Relaxed surfaces of As17Sm18Si4 (R-3m)

Miller indices refer to the conventional cell with roughly a = 4.2 Å, c = 198.7 Å. A slab's termination, or an adsorbate's site, needn't be the most stable one. Unless it was free, the lattice is the bulk crystal's, which may come from another functional.

A (0001) slab (17 As, 4 Si and 18 Sm atoms), relaxed in r2SCAN:
39
Lattice="4.1691 0 0 -2.0846 3.6106 0 0 0 79.0529" pbc="T T F"
Si 0 0 7.61
Si 2.085 1.204 8.263
Sm 0 2.407 10.232
As 0 0 11.893
Sm 2.085 1.204 13.633
As 0 2.407 15.346
Sm 0 0 17.077
As 2.085 1.204 18.8
Sm 0 2.407 20.529
As 0 0 22.255
Sm 2.085 1.204 23.983
As 0 2.407 25.709
Sm 0 0 27.437
As 2.085 1.204 29.163
Sm 0 2.407 30.891
As 0 0 32.618
Sm 2.085 1.204 34.345
As 0 2.407 36.072
Sm 0 0 37.799
As 2.085 1.204 39.526
Sm 0 2.407 41.254
As 0 0 42.981
Sm 2.085 1.204 44.708
As 0 2.407 46.435
Sm 0 0 48.162
As 2.085 1.204 49.889
Sm 0 2.407 51.616
As 0 0 53.344
Sm 2.085 1.204 55.07
As 0 2.407 56.798
Sm 0 0 58.524
As 2.085 1.204 60.253
Sm 0 2.407 61.976
As 0 0 63.707
Sm 2.085 1.204 65.42
As 0 2.407 67.16
Sm 0 0 68.821
Si 2.085 1.204 70.79
Si 0 2.407 71.443
